Relaxed point defects in Cd2TaN3 (Cmc21)

Each is one defect in a periodic cell, named by the atoms that it adds and removes. Nearby atoms may have rearranged, and its site needn't be the most stable one. Unless it was free, the lattice is the bulk crystal's, which may come from another functional.

One N vacancy (Cd24N35Ta12, charge +3), loosely relaxed in r2SCAN:
71
Lattice="-10.5161 0 0 -5.2581 9.232 0 0 0 -11.402" pbc="T T T"
N -5.2 0.802 -9.459
N -10.46 3.765 -9.41
N -5.262 6.956 -9.444
N -1.409 1.141 -9.172
N -6.851 4.204 -9.171
N -12.042 7.276 -9.22
N -8.95 7.29 -9.151
N -3.703 4.198 -9.137
Ta -10.417 2.041 -8.58
Cd -3.406 2.065 -8.56
Cd -12.271 5.13 -8.555
Ta -5.274 5.153 -8.6
Ta -10.499 8.243 -8.595
Cd -6.706 2.151 -8.505
Cd -8.758 5.17 -8.527
Cd -13.966 7.968 -8.516
Cd -7.018 8.206 -8.538
N -10.585 2.273 -6.692
N -5.28 5.364 -6.629
N -10.531 8.432 -6.615
N -14.246 8.148 -6.353
N -3.723 1.936 -6.34
N -6.864 1.95 -6.323
N -12.104 5.049 -6.314
N -8.994 5.018 -6.303
N -6.849 8.099 -6.301
Ta -5.275 0.983 -5.754
Ta -10.558 4.079 -5.76
Ta -5.293 7.153 -5.76
Cd -8.772 1.014 -5.667
Cd -1.81 0.993 -5.672
Cd -7.047 4.111 -5.682
Cd -3.529 4.084 -5.702
Cd -12.279 7.179 -5.681
Cd -8.788 7.158 -5.686
N -5.262 0.812 -3.781
N -10.546 3.884 -3.788
N -5.275 6.972 -3.787
N -3.723 4.217 -3.455
N -8.963 1.143 -3.43
N -1.561 1.135 -3.447
N -6.836 4.238 -3.449
N -12.088 7.288 -3.442
N -8.973 7.29 -3.443
Ta -10.533 2.108 -2.902
Cd -6.981 2.096 -2.893
Cd -3.508 2.082 -2.864
Cd -12.294 5.136 -2.85
Cd -8.791 5.15 -2.852
Ta -5.267 5.184 -2.895
Cd -14.04 8.197 -2.898
Cd -7.029 8.218 -2.851
Ta -10.523 8.254 -2.897
N -10.512 2.266 -0.9
N -5.253 5.385 -0.906
N -10.517 8.453 -0.914
N -6.796 2.006 -0.584
N -3.698 1.951 -0.604
N -12.078 4.991 -0.572
N -8.997 5.026 -0.586
N -14.206 8.116 -0.59
N -6.823 8.104 -0.583
Cd -8.703 1.014 -0.361
Cd -1.765 1.01 -0.061
Cd -12.253 7.148 -0.076
Ta -5.246 0.999 -0.045
Ta -10.525 4.047 -0.024
Cd -7.026 4.147 -0.037
Cd -3.53 4.096 -0.005
Cd -8.778 7.175 -0.019
Ta -5.265 7.159 -0.034

One N vacancy (Cd24N35Ta12, charge -1), loosely relaxed in r2SCAN:
71
Lattice="-10.5161 0 0 -5.2581 9.232 0 0 0 -11.402" pbc="T T T"
Ta -10.47 4.018 -11.392
Cd -12.298 7.191 -11.382
Cd -8.724 1.144 -11.148
N -5.283 0.821 -9.473
N -5.254 6.938 -9.481
N -10.483 3.821 -9.43
N -1.544 1.18 -9.167
N -3.677 4.211 -9.158
N -8.986 7.297 -9.151
N -6.792 4.206 -9.14
N -12.172 7.388 -9.116
Cd -7.226 2.008 -8.743
Ta -10.454 1.934 -8.593
Cd -3.531 2.079 -8.573
Cd -8.751 5.133 -8.584
Cd -12.244 5.183 -8.609
Ta -5.235 5.166 -8.594
Cd -6.989 8.212 -8.559
Ta -10.55 8.264 -8.599
Cd -14.146 8.543 -8.536
N -10.547 2.275 -6.679
N -5.256 5.327 -6.602
N -10.514 8.427 -6.614
N -6.841 1.919 -6.443
N -3.71 1.94 -6.325
N -12.055 5.012 -6.344
N -8.952 5.01 -6.321
N -14.202 8.007 -6.251
N -6.807 8.087 -6.301
Cd -8.773 0.956 -5.785
Ta -5.289 0.994 -5.791
Ta -10.513 4.056 -5.775
Cd -1.772 0.991 -5.72
Cd -7.011 4.041 -5.742
Cd -3.481 4.089 -5.72
Cd -12.261 7.133 -5.691
Ta -5.263 7.106 -5.713
Cd -8.754 7.151 -5.717
N -5.289 0.801 -3.808
N -10.524 3.887 -3.792
N -5.26 6.954 -3.723
N -8.975 1.135 -3.537
N -1.573 1.132 -3.47
N -6.807 4.207 -3.473
N -3.68 4.212 -3.462
N -8.975 7.279 -3.459
N -12.084 7.283 -3.426
Ta -10.519 2.091 -2.933
Cd -7.046 2.057 -2.873
Cd -3.527 2.06 -2.875
Ta -5.244 5.156 -2.894
Cd -7.026 8.217 -2.855
Ta -10.524 8.253 -2.902
Cd -12.252 5.134 -2.804
Cd -8.756 5.133 -2.849
Cd -14.021 8.26 -2.814
N -10.501 2.27 -0.961
N -5.209 5.373 -0.918
N -10.502 8.422 -0.919
N -6.769 1.939 -0.652
N -3.669 1.942 -0.611
N -8.925 4.992 -0.587
N -6.815 8.097 -0.594
N -12.017 5.031 -0.541
N -14.217 8.219 -0.547
Ta -5.232 0.983 -0.058
Cd -1.715 1.023 -0.049
Cd -6.964 4.078 -0.003
Cd -3.466 4.091 -0.007
Cd -8.756 7.143 -0.006
Ta -5.235 7.168 -0.04

One N vacancy (Cd24N35Ta12, charge +2, atomic moments summing to 0.6 μB), loosely relaxed in r2SCAN:
71
Lattice="-10.5161 0 0 -5.2581 9.232 0 0 0 -11.402" pbc="T T T"
N -5.238 0.809 -9.453
N -10.461 3.789 -9.427
N -5.254 6.953 -9.446
N -1.445 1.136 -9.167
N -6.827 4.182 -9.156
N -12.088 7.314 -9.189
N -8.968 7.289 -9.158
N -3.691 4.197 -9.146
Ta -10.454 2.057 -8.584
Cd -6.919 2.072 -8.556
Cd -3.459 2.064 -8.559
Ta -5.259 5.148 -8.599
Cd -12.288 5.169 -8.554
Cd -14.017 8.211 -8.589
Ta -10.516 8.247 -8.593
Cd -8.743 5.164 -8.535
Cd -7.023 8.198 -8.545
N -10.554 2.264 -6.676
N -5.262 5.353 -6.626
N -10.526 8.432 -6.613
N -14.238 8.124 -6.37
N -6.845 1.943 -6.335
N -3.706 1.933 -6.33
N -12.081 5.038 -6.313
N -8.974 5.015 -6.302
N -6.836 8.089 -6.308
Ta -5.269 0.987 -5.756
Ta -10.536 4.072 -5.758
Ta -5.274 7.146 -5.766
Cd -8.767 1.003 -5.696
Cd -1.791 0.986 -5.68
Cd -7.022 4.093 -5.697
Cd -3.509 4.081 -5.705
Cd -12.289 7.177 -5.706
Cd -8.78 7.158 -5.691
N -5.266 0.813 -3.778
N -10.532 3.879 -3.783
N -5.257 6.967 -3.785
N -8.963 1.139 -3.456
N -6.819 4.226 -3.453
N -3.706 4.214 -3.454
N -12.084 7.293 -3.457
N -1.554 1.134 -3.447
N -8.968 7.292 -3.445
Ta -10.519 2.098 -2.9
Cd -7.003 2.083 -2.875
Cd -3.506 2.076 -2.866
Cd -12.278 5.146 -2.856
Cd -8.771 5.149 -2.859
Ta -5.256 5.179 -2.9
Cd -14.029 8.216 -2.877
Cd -7.017 8.214 -2.853
Ta -10.523 8.254 -2.898
N -10.496 2.262 -0.898
N -5.247 5.378 -0.91
N -10.521 8.447 -0.913
N -3.704 1.945 -0.604
N -6.812 1.982 -0.584
N -12.066 4.998 -0.581
N -8.975 5.02 -0.595
N -14.208 8.119 -0.584
N -6.818 8.101 -0.586
Cd -8.727 1.013 -0.168
Ta -5.255 0.995 -0.04
Cd -1.764 1.01 -0.05
Ta -10.511 4.049 -0.032
Cd -7.011 4.13 -0.022
Cd -3.513 4.092 -0.01
Cd -12.258 7.149 -0.046
Cd -8.775 7.171 -0.022
Ta -5.262 7.151 -0.032

One Cd vacancy (Cd23N36Ta12, charge -2), loosely relaxed in r2SCAN:
71
Lattice="-10.5161 0 0 -5.2581 9.232 0 0 0 -11.402" pbc="T T T"
N -10.513 3.876 -9.475
N -5.243 0.799 -9.446
N -5.246 6.926 -9.449
N -6.814 4.214 -9.16
N -3.697 4.195 -9.166
N -8.957 7.277 -9.158
N -1.545 1.088 -9.134
N -12.06 7.29 -9.148
N -8.978 1.137 -8.953
Cd -7.027 2.045 -8.655
Ta -10.52 2.089 -8.564
Cd -3.476 2.052 -8.592
Cd -12.264 5.14 -8.596
Cd -8.768 5.127 -8.585
Ta -5.249 5.148 -8.589
Cd -14.02 8.24 -8.65
Ta -10.505 8.246 -8.591
Cd -6.995 8.188 -8.573
N -10.574 2.316 -6.565
N -5.256 5.341 -6.603
N -10.51 8.434 -6.608
N -6.808 1.946 -6.34
N -3.707 1.96 -6.328
N -8.965 5.023 -6.329
N -12.098 5.062 -6.328
N -14.236 8.092 -6.335
N -6.82 8.092 -6.309
Cd -8.771 1.02 -5.777
Ta -5.261 1.003 -5.756
Cd -1.778 1.003 -5.721
Ta -10.546 4.103 -5.747
Cd -7.029 4.068 -5.724
Cd -3.497 4.09 -5.699
Ta -5.26 7.137 -5.744
Cd -12.3 7.194 -5.711
Cd -8.762 7.159 -5.719
N -5.255 0.827 -3.776
N -10.554 3.937 -3.772
N -5.255 6.96 -3.765
N -1.568 1.144 -3.486
N -8.963 1.18 -3.515
N -6.823 4.21 -3.486
N -12.087 7.332 -3.467
N -8.96 7.296 -3.478
N -3.703 4.209 -3.447
Ta -10.533 2.124 -2.926
Cd -8.759 5.154 -2.868
Ta -5.273 5.163 -2.894
Cd -7.005 8.236 -2.862
Ta -10.513 8.265 -2.915
Cd -7.063 2.059 -2.783
Cd -3.496 2.07 -2.809
Cd -12.3 5.199 -2.818
Cd -14.022 8.331 -2.789
N -10.592 2.358 -1
N -5.326 5.27 -0.919
N -10.483 8.418 -0.941
N -14.233 7.9 -0.659
N -3.565 1.899 -0.565
N -6.625 1.99 -0.635
N -8.968 5.034 -0.629
N -12.078 5.07 -0.576
N -6.804 8.081 -0.634
Ta -5.186 0.988 -0.05
Ta -10.527 4.064 -0.063
Ta -5.261 7.078 -0.056
Cd -1.58 0.987 -0.002
Cd -7.088 4.011 -0.014
Cd -3.503 4.071 -0.042
Cd -12.267 7.243 -0.005
Cd -8.743 7.171 -0.024

One Cd vacancy (Cd23N36Ta12, charge -1, atomic moments summing to 0.7 μB), loosely relaxed in r2SCAN:
71
Lattice="-10.5161 0 0 -5.2581 9.232 0 0 0 -11.402" pbc="T T T"
Cd -1.556 1 -11.4
Cd -7.092 4.054 -11.397
Cd -12.266 7.222 -11.396
N -5.244 0.804 -9.452
N -10.511 3.879 -9.478
N -5.254 6.931 -9.461
N -6.814 4.212 -9.158
N -3.699 4.194 -9.163
N -8.961 7.278 -9.155
N -1.552 1.095 -9.148
N -12.064 7.288 -9.148
N -8.973 1.139 -8.972
Ta -10.517 2.089 -8.575
Cd -7.028 2.051 -8.627
Cd -3.475 2.057 -8.567
Cd -12.264 5.138 -8.582
Cd -8.77 5.128 -8.573
Ta -5.251 5.153 -8.591
Cd -14.024 8.24 -8.643
Ta -10.51 8.243 -8.588
Cd -7 8.196 -8.567
N -10.571 2.31 -6.576
N -5.257 5.341 -6.607
N -10.514 8.434 -6.609
N -6.809 1.95 -6.325
N -3.707 1.957 -6.314
N -8.968 5.023 -6.323
N -12.099 5.056 -6.32
N -14.237 8.091 -6.335
N -6.822 8.09 -6.308
Cd -8.775 1.017 -5.784
Ta -5.263 1 -5.75
Cd -1.773 0.999 -5.724
Ta -10.546 4.096 -5.748
Cd -7.03 4.076 -5.726
Cd -3.501 4.091 -5.697
Ta -5.261 7.136 -5.747
Cd -12.301 7.19 -5.715
Cd -8.765 7.16 -5.721
N -5.255 0.82 -3.767
N -10.55 3.92 -3.771
N -5.256 6.952 -3.764
N -1.559 1.128 -3.483
N -8.959 1.16 -3.509
N -6.823 4.21 -3.477
N -12.086 7.321 -3.466
N -8.961 7.292 -3.472
N -3.703 4.2 -3.433
Ta -10.528 2.114 -2.924
Cd -8.769 5.15 -2.878
Ta -5.271 5.162 -2.894
Cd -7.009 8.224 -2.869
Ta -10.515 8.256 -2.916
Cd -7.065 2.062 -2.831
Cd -3.485 2.057 -2.848
Cd -12.292 5.187 -2.83
Cd -14.021 8.306 -2.808
N -10.588 2.356 -0.997
N -5.323 5.29 -0.911
N -10.498 8.425 -0.934
N -6.544 2.064 -0.683
N -14.231 7.911 -0.66
N -3.58 1.906 -0.584
N -8.969 5.033 -0.636
N -12.085 5.061 -0.583
N -6.829 8.093 -0.624
Ta -10.528 4.065 -0.062
Ta -5.278 7.095 -0.056
Ta -5.162 0.965 -0.036
Cd -3.503 4.094 -0.016
Cd -8.764 7.16 -0.01

One Ta vacancy (Cd24N36Ta11, charge -5), loosely relaxed in r2SCAN:
71
Lattice="-10.5161 0 0 -5.2581 9.232 0 0 0 -11.402" pbc="T T T"
Cd -7.06 4.047 -11.397
Cd -3.463 4.045 -11.399
Cd -12.302 7.169 -11.321
Cd -8.722 7.168 -11.325
Cd -8.899 1.098 -11.189
Cd -1.624 1.091 -11.186
N -10.517 4.08 -9.717
N -5.264 0.723 -9.547
N -5.258 6.924 -9.496
N -6.805 4.22 -9.162
N -3.722 4.201 -9.157
N -12.047 7.178 -9.091
N -8.97 7.183 -9.097
N -8.946 1.107 -9.04
N -1.595 1.099 -9.039
Cd -7.099 2.045 -8.608
Cd -3.436 2.038 -8.61
Cd -12.165 4.932 -8.578
Cd -8.876 4.942 -8.574
Ta -5.256 5.167 -8.598
Ta -10.509 8.2 -8.614
Cd -13.993 8.279 -8.593
Cd -7.005 8.267 -8.588
N -5.253 5.327 -6.603
N -10.51 8.436 -6.621
N -6.778 1.962 -6.291
N -3.73 1.954 -6.29
N -12.115 5.003 -6.308
N -8.919 5.015 -6.301
N -14.221 8.048 -6.278
N -6.801 8.053 -6.27
Cd -8.784 1.017 -5.96
Cd -1.716 1.027 -5.979
N -10.502 2.321 -6.007
Cd -12.265 7.141 -5.781
Cd -8.762 7.153 -5.778
Ta -5.258 0.988 -5.735
Cd -7.02 4.075 -5.734
Cd -3.501 4.07 -5.729
Ta -5.255 7.108 -5.722
Ta -10.516 4.124 -5.62
N -5.261 0.832 -3.743
N -5.257 6.951 -3.732
N -1.581 1.141 -3.551
N -10.524 4.039 -3.606
N -8.935 1.138 -3.545
N -6.802 4.213 -3.472
N -3.716 4.207 -3.466
N -12.082 7.347 -3.516
N -8.948 7.349 -3.513
Ta -10.517 2.109 -3.044
Cd -7.061 2.067 -2.853
Cd -3.455 2.063 -2.856
Cd -12.322 5.225 -2.87
Cd -8.713 5.224 -2.876
Ta -5.257 5.163 -2.882
Ta -10.514 8.264 -2.921
Cd -7.011 8.295 -2.855
Cd -14.014 8.296 -2.847
N -10.516 2.264 -1.053
N -5.259 5.32 -0.905
N -10.515 8.392 -0.948
N -12.136 5.086 -0.676
N -8.902 5.085 -0.683
N -6.833 1.92 -0.627
N -3.688 1.914 -0.63
N -14.222 8.095 -0.627
N -6.804 8.099 -0.631
Ta -10.518 4.116 -0.164
Ta -5.263 0.963 -0.089
Ta -5.257 7.132 -0.064

One Ta vacancy (Cd24N36Ta11, charge -4, atomic moments summing to 0.7 μB), loosely relaxed in r2SCAN:
71
Lattice="-10.5161 0 0 -5.2581 9.232 0 0 0 -11.402" pbc="T T T"
Cd -7.055 4.073 -11.397
Cd -3.461 4.073 -11.397
Cd -8.88 1.09 -11.328
Cd -1.628 1.089 -11.337
Cd -12.292 7.188 -11.336
Cd -8.735 7.183 -11.335
N -10.52 4.071 -9.688
N -5.256 0.788 -9.492
N -5.261 6.911 -9.488
N -8.839 0.996 -9.187
N -1.689 0.986 -9.197
N -6.815 4.216 -9.156
N -3.709 4.205 -9.15
N -12.05 7.227 -9.102
N -8.972 7.223 -9.101
Cd -7.105 2.067 -8.584
Cd -3.413 2.069 -8.585
Cd -12.163 4.982 -8.579
Cd -8.877 4.98 -8.577
Ta -5.258 5.151 -8.591
Cd -14.037 8.207 -8.554
Ta -10.511 8.233 -8.601
Cd -6.986 8.198 -8.552
N -5.256 5.324 -6.6
N -10.512 8.43 -6.609
N -6.788 1.95 -6.301
N -3.721 1.942 -6.303
N -12.114 5.001 -6.311
N -8.922 5.007 -6.307
N -14.219 8.05 -6.273
N -6.81 8.054 -6.268
N -10.508 2.296 -6.048
Cd -8.778 1.007 -5.88
Cd -1.73 1.013 -5.879
Cd -12.262 7.131 -5.752
Cd -8.771 7.138 -5.751
Ta -5.258 0.985 -5.739
Cd -7.025 4.068 -5.729
Cd -3.497 4.066 -5.726
Ta -5.259 7.106 -5.722
Ta -10.517 4.105 -5.643
N -5.261 0.835 -3.75
N -5.26 6.954 -3.738
N -10.523 4.028 -3.628
N -8.93 1.139 -3.511
N -1.587 1.139 -3.509
N -6.805 4.218 -3.472
N -3.714 4.212 -3.467
N -12.077 7.349 -3.496
N -8.957 7.347 -3.494
Ta -10.516 2.112 -3.036
Cd -7.044 2.075 -2.853
Cd -3.473 2.073 -2.854
Cd -12.311 5.215 -2.867
Cd -8.725 5.213 -2.869
Ta -5.257 5.165 -2.884
Cd -14.018 8.278 -2.854
Ta -10.514 8.275 -2.904
Cd -7.012 8.275 -2.857
N -10.511 2.289 -1.049
N -5.257 5.324 -0.907
N -10.511 8.426 -0.925
N -12.127 5.098 -0.667
N -8.906 5.094 -0.67
N -6.817 1.943 -0.621
N -3.693 1.939 -0.622
N -14.226 8.09 -0.63
N -6.804 8.092 -0.63
Ta -5.257 0.991 -0.056
Ta -10.518 4.131 -0.141
Ta -5.258 7.13 -0.062

One interstitial N atom (Cd24N37Ta12, charge +1), loosely relaxed in r2SCAN:
73
Lattice="-10.5161 0 0 -5.2581 9.232 0 0 0 -11.402" pbc="T T T"
Ta -5.373 0.944 -11.378
Cd -1.499 0.917 -11.36
Cd -6.985 4.053 -11.362
Cd -12.32 7.228 -11.368
Cd -3.386 4.552 -11.24
N -10.52 3.893 -9.457
N -5.306 0.785 -9.41
N -5.321 6.973 -9.441
N -9 1.138 -9.161
N -1.613 1.161 -9.153
N -6.793 4.184 -9.122
N -12.123 7.299 -9.117
N -9.004 7.268 -9.148
N -3.674 4.275 -9.028
Ta -10.54 2.106 -8.593
Ta -10.545 8.224 -8.556
Cd -7.06 2.059 -8.511
Cd -3.544 2.104 -8.526
Cd -8.738 5.139 -8.549
Cd -12.211 5.171 -8.476
Ta -5.275 5.195 -8.543
Cd -14.07 8.23 -8.538
Cd -7.081 8.229 -8.54
N -10.512 2.282 -6.62
N -5.3 5.361 -6.564
N -10.523 8.422 -6.579
N -6.826 1.933 -6.27
N -3.707 1.959 -6.254
N -8.961 5.015 -6.303
N -14.261 8.103 -6.292
N -6.858 8.075 -6.296
N -12.065 5.046 -6.238
Cd -1.73 0.989 -5.793
Cd -8.776 1.005 -5.69
Ta -5.27 0.979 -5.72
Ta -10.511 4.065 -5.727
Cd -7.035 4.076 -5.682
Cd -3.518 4.141 -5.738
Cd -8.794 7.148 -5.67
Ta -5.296 7.15 -5.708
Cd -12.309 7.196 -5.693
N -5.236 0.809 -3.732
N -10.489 3.878 -3.748
N -5.274 6.961 -3.723
N -1.463 1.079 -3.529
N -12.093 7.324 -3.453
N -8.914 1.139 -3.433
N -6.79 4.214 -3.433
N -3.678 4.234 -3.429
N -8.99 7.268 -3.417
Cd -3.381 2.088 -3.269
Ta -10.48 2.084 -2.909
Cd -6.978 2.071 -2.874
Cd -12.236 5.174 -2.885
Ta -5.245 5.171 -2.865
Ta -10.534 8.242 -2.855
Cd -7.047 8.212 -2.863
Cd -8.735 5.138 -2.835
Cd -14.036 8.226 -2.841
N -3.636 1.534 -1.008
N -10.527 2.286 -0.92
N -5.276 5.351 -0.873
N -10.595 8.375 -0.873
N -6.857 1.898 -0.609
N -8.906 4.97 -0.585
N -11.974 5.116 -0.641
N -14.298 8.101 -0.584
N -6.906 8.077 -0.599
N -3.934 2.408 -0.143
Cd -8.793 1.005 -0.001
Ta -10.496 4.078 -0.036
Cd -8.843 7.131 -0.002
Ta -5.333 7.143 -0.018

One interstitial N atom (Cd24N37Ta12, charge +3), loosely relaxed in r2SCAN:
73
Lattice="-10.5161 0 0 -5.2581 9.232 0 0 0 -11.402" pbc="T T T"
Cd -1.6 1.075 -11.38
Cd -7.007 4.09 -11.386
Cd -12.192 7.326 -11.378
Ta -5.283 1.112 -11.26
N -4.253 2.898 -10.406
N -3.838 3.834 -9.566
N -10.528 3.83 -9.499
N -5.271 6.824 -9.482
N -5.436 0.673 -9.342
N -9.013 1.075 -9.179
N -9.023 7.267 -9.155
N -1.601 1.067 -9.145
N -6.87 4.2 -9.108
N -12.172 7.137 -9.122
Ta -5.282 5.046 -8.652
Ta -10.545 2.047 -8.605
Cd -12.25 5.007 -8.635
Cd -8.833 5.142 -8.559
Cd -7.027 8.104 -8.59
Cd -14.066 8.174 -8.558
Cd -7.125 2.026 -8.485
Ta -10.618 8.11 -8.536
Cd -3.511 1.583 -8.264
N -5.226 5.264 -6.706
N -10.498 2.236 -6.63
N -10.545 8.381 -6.562
N -12.103 4.986 -6.374
N -6.823 1.91 -6.269
N -8.971 5.004 -6.329
N -6.842 8.037 -6.347
N -14.26 8.073 -6.314
N -3.69 1.91 -6.122
Ta -10.523 4.037 -5.792
Ta -5.286 7.084 -5.804
Ta -5.303 0.934 -5.687
Cd -1.65 0.918 -5.693
Cd -8.765 0.962 -5.683
Cd -7.046 4.056 -5.738
Cd -3.499 4.1 -5.71
Cd -12.321 7.133 -5.714
Cd -8.783 7.136 -5.668
N -10.47 3.871 -3.814
N -5.296 6.952 -3.819
N -5.28 0.845 -3.696
N -6.815 4.187 -3.498
N -8.96 1.121 -3.433
N -1.54 1.108 -3.427
N -3.644 4.269 -3.351
N -8.976 7.316 -3.414
N -12.07 7.406 -3.446
Cd -3.452 2.097 -3.258
Cd -12.086 5.249 -3.059
Ta -10.498 2.102 -2.904
Cd -8.732 5.162 -2.866
Ta -5.304 5.189 -2.943
Cd -14.059 8.209 -2.861
Cd -7.043 2.072 -2.835
Cd -7.019 8.206 -2.831
Ta -10.499 8.3 -2.822
N -5.367 5.403 -0.957
N -10.48 2.33 -0.93
Cd -3.314 4.629 -0.758
N -10.397 8.635 -0.833
N -11.832 5.247 -0.732
N -8.864 5.04 -0.603
N -14.218 8.071 -0.591
N -6.831 8.191 -0.562
N -6.809 1.932 -0.545
Ta -10.441 4.12 -0.072
Cd -8.784 0.994 -0.02
N -3.592 2.423 -0.045
Cd -8.762 7.195 0.001
Ta -5.294 7.173 -0.046

One interstitial N atom (Cd24N37Ta12, charge -1), loosely relaxed in r2SCAN:
73
Lattice="-10.5161 0 0 -5.2581 9.232 0 0 0 -11.402" pbc="T T T"
N -5.248 0.811 -9.473
N -10.501 3.914 -9.516
N -5.244 6.935 -9.466
N -8.956 1.109 -9.216
N -1.535 1.108 -9.225
N -6.801 4.193 -9.175
N -3.682 4.191 -9.168
N -12.058 7.294 -9.182
N -8.943 7.293 -9.178
Cd -3.436 2.045 -8.556
Ta -10.506 2.141 -8.633
Ta -5.241 5.142 -8.606
Cd -14.002 8.244 -8.567
Ta -10.5 8.248 -8.62
Cd -6.996 8.241 -8.568
Cd -7.055 2.049 -8.548
Cd -12.267 5.159 -8.545
Cd -8.731 5.158 -8.548
N -11.29 2.404 -6.726
N -9.747 2.377 -6.725
N -5.243 5.306 -6.625
N -10.498 8.435 -6.641
N -6.764 1.956 -6.306
N -3.741 1.953 -6.321
N -12.056 5.107 -6.321
N -8.95 5.108 -6.328
N -14.188 8.015 -6.324
N -6.794 8.034 -6.324
Ta -10.504 4.052 -5.793
Cd -7.063 4.082 -5.752
Cd -3.424 4.077 -5.759
Ta -5.24 7.088 -5.755
Ta -5.251 0.976 -5.736
Cd -12.218 7.175 -5.688
Cd -8.776 7.181 -5.699
Cd -8.604 0.854 -5.644
Cd -1.897 0.868 -5.633
N -10.502 3.838 -3.806
N -5.245 6.925 -3.769
N -5.246 0.795 -3.738
N -6.801 4.193 -3.483
N -3.686 4.19 -3.486
N -8.942 1.084 -3.424
N -1.549 1.093 -3.424
N -12.053 7.283 -3.429
N -8.943 7.282 -3.437
Ta -10.499 2.06 -2.912
Cd -7.004 2.061 -2.864
Cd -3.489 2.065 -2.861
Cd -12.251 5.118 -2.907
Cd -8.752 5.123 -2.907
Ta -5.241 5.135 -2.91
Ta -10.496 8.241 -2.875
Cd -14.011 8.177 -2.845
Cd -6.986 8.178 -2.846
N -10.495 2.275 -0.94
N -5.238 5.323 -0.925
N -10.495 8.423 -0.896
N -12.061 5.018 -0.651
N -8.939 5.018 -0.652
N -6.801 1.936 -0.619
N -3.686 1.937 -0.618
N -14.207 8.07 -0.606
N -6.792 8.073 -0.607
Ta -10.501 4.067 -0.087
Cd -8.751 0.995 -0.021
Ta -5.244 0.989 -0.045
Cd -1.736 0.995 -0.029
Cd -7.01 4.072 -0.015
Cd -3.473 4.074 -0.009
Cd -12.258 7.147 -0.015
Cd -8.74 7.148 -0.012
Ta -5.243 7.11 -0.044

One interstitial N atom (Cd24N37Ta12, charge -3), loosely relaxed in r2SCAN:
73
Lattice="-10.5161 0 0 -5.2581 9.232 0 0 0 -11.402" pbc="T T T"
Cd -7.045 4.06 -11.397
Cd -8.867 7.035 -11.392
Cd -12.367 7.158 -11.382
Cd -3.367 3.871 -11.328
Ta -10.66 3.962 -11.314
N -11.696 2.421 -10.458
N -5.288 0.885 -9.456
N -5.274 6.95 -9.473
N -10.369 4.15 -9.291
N -9.066 1.154 -9.22
N -8.989 7.372 -9.168
N -6.758 4.2 -9.142
N -3.67 4.224 -9.115
N -12.11 7.399 -9.149
Ta -10.695 2.141 -8.762
Cd -7.138 2.076 -8.585
Cd -12.217 5.21 -8.582
Ta -5.224 5.166 -8.574
Cd -14.079 8.291 -8.573
Ta -10.531 8.326 -8.595
Cd -3.501 2.071 -8.514
Cd -8.654 5.235 -8.517
Cd -7.01 8.097 -8.454
N -1.649 0.979 -8.211
N -10.4 2.528 -6.659
N -5.217 5.333 -6.59
N -10.529 8.501 -6.615
N -6.852 1.998 -6.33
N -12.073 5.166 -6.329
N -8.867 5.169 -6.281
N -14.274 8.146 -6.324
N -3.787 2.033 -6.178
N -6.84 7.968 -6.141
Cd -8.855 1.097 -5.863
Cd -1.705 1.051 -5.901
Ta -10.467 4.227 -5.79
Ta -5.319 1.045 -5.709
Cd -7.011 4.121 -5.685
Cd -3.415 4.146 -5.698
Ta -5.245 7.102 -5.685
Cd -12.323 7.263 -5.706
Cd -8.85 7.251 -5.615
N -10.481 3.963 -3.826
N -5.32 0.793 -3.729
N -5.211 6.928 -3.695
N -8.895 1.1 -3.615
N -1.553 1.119 -3.581
N -6.79 4.223 -3.426
N -3.662 4.21 -3.431
N -12.094 7.276 -3.448
N -8.995 7.273 -3.367
Ta -10.446 2.11 -3.088
Cd -3.468 2.038 -2.964
Cd -7.015 8.238 -2.953
Ta -10.556 8.243 -2.857
Cd -14.016 8.264 -2.862
Cd -7.06 2.081 -2.849
Cd -12.217 5.122 -2.817
Ta -5.216 5.141 -2.84
Cd -8.766 5.108 -2.741
N -10.255 2.412 -1.24
N -5.209 5.297 -0.861
N -10.596 8.385 -0.877
N -3.798 1.846 -0.733
N -6.904 7.945 -0.673
N -6.873 1.916 -0.612
N -12.11 5.06 -0.58
N -14.293 8.106 -0.625
N -8.99 4.912 -0.529
Cd -1.815 0.786 -0.163
Ta -5.327 0.961 -0.054
Cd -8.899 1.066 -0.061
Ta -5.294 7.093 -0.056
